Relaxed crystal structures

SiPN3 (P21), relaxed in r2SCAN:
{"group": "P2_1", "cell": {"a": 5.248, "b": 4.67, "c": 5.25, "beta": 119.65}, "sites": [["Si", "2a", 0.1747, 0, 0.1755], ["P", "2a", 0.4921, 0.4924, 0.1643], ["N", "2a", 0.1667, 0.3538, 0.07], ["N", "2a", 0.2728, 0.9315, 0.5176], ["N", "2a", 0.4147, 0.8386, 0.0686]]}

Zr3WN6 (Cmc21), relaxed in r2SCAN:
{"group": "Cmc2_1", "cell": {"a": 8.594, "b": 10.937, "c": 5.321}, "sites": [["Zr", "4a", 0, 0.095, 0], ["Zr", "8b", 0.1954, 0.4041, 0.0542], ["W", "4a", 0, 0.299, 0.5819], ["N", "4a", 0, 0.2877, 0.2276], ["N", "4a", 0, 0.4569, 0.7195], ["N", "8b", 0.1616, 0.0191, 0.2778], ["N", "8b", 0.1632, 0.2298, 0.7535]]}

Zr3WN6 (Ia-3), relaxed in r2SCAN:
{"group": "Ia-3", "cell": {"a": 9.995}, "sites": [["W", "8b", 0.25, 0.25, 0.25], ["Zr", "24d", 0.4577, 0, 0.25], ["N", "48e", 0.3843, 0.1659, 0.3789]]}

Zr3WN6 (Iba2), relaxed in r2SCAN:
{"group": "Iba2", "cell": {"a": 10.027, "b": 10.033, "c": 10.074}, "sites": [["W", "8c", 0.251, -0.0082, 0.26], ["Zr", "8c", 0.4578, 0.7472, 0.2379], ["Zr", "8c", 0.2522, 0.2106, 0.0025], ["Zr", "4a", 0, 0, 0.4565], ["Zr", "4b", 0, 0.5, 0.5435], ["N", "8c", 0.3825, 0.9235, 0.3755], ["N", "8c", 0.3819, 0.1394, 0.155], ["N", "8c", 0.1626, 0.1297, 0.3777], ["N", "8c", 0.109, 0.0966, 0.1099], ["N", "8c", 0.124, 0.8674, 0.3249], ["N", "8c", 0.3302, 0.8745, 0.1139]]}

Ga2GeS (I-42d), relaxed in r2SCAN:
{"group": "I-42d", "cell": {"a": 5.583, "c": 11.325}, "sites": [["Ga", "8d", 0.2439, 0.25, 0.125], ["Ge", "4a", 0, 0, 0], ["S", "4b", 0, 0, 0.5]]}

Zn3BeS4 (R3m), relaxed in r2SCAN:
{"group": "R3m", "cell": {"a": 3.722, "c": 36.593}, "sites": [["Zn", "3a", 0, 0, 0], ["Zn", "3a", 0, 0, 0.2471], ["Zn", "3a", 0, 0, 0.494], ["Be", "3a", 0, 0, 0.7466], ["S", "3a", 0, 0, 0.1838], ["S", "3a", 0, 0, 0.4304], ["S", "3a", 0, 0, 0.6895], ["S", "3a", 0, 0, 0.9367]]}

Zn3BeS4 (I-42m), relaxed in r2SCAN:
{"group": "I-42m", "cell": {"a": 5.266, "c": 10.492}, "sites": [["Be", "2a", 0, 0, 0], ["Zn", "2b", 0, 0, 0.5], ["Zn", "4d", 0, 0.5, 0.25], ["S", "8i", 0.233, 0.233, 0.118]]}

MgBeTe2 (I-42d), relaxed in r2SCAN:
{"group": "I-42d", "cell": {"a": 6.146, "c": 11.756}, "sites": [["Mg", "4a", 0, 0, 0], ["Be", "4b", 0, 0, 0.5], ["Te", "8d", 0.2934, 0.25, 0.125]]}
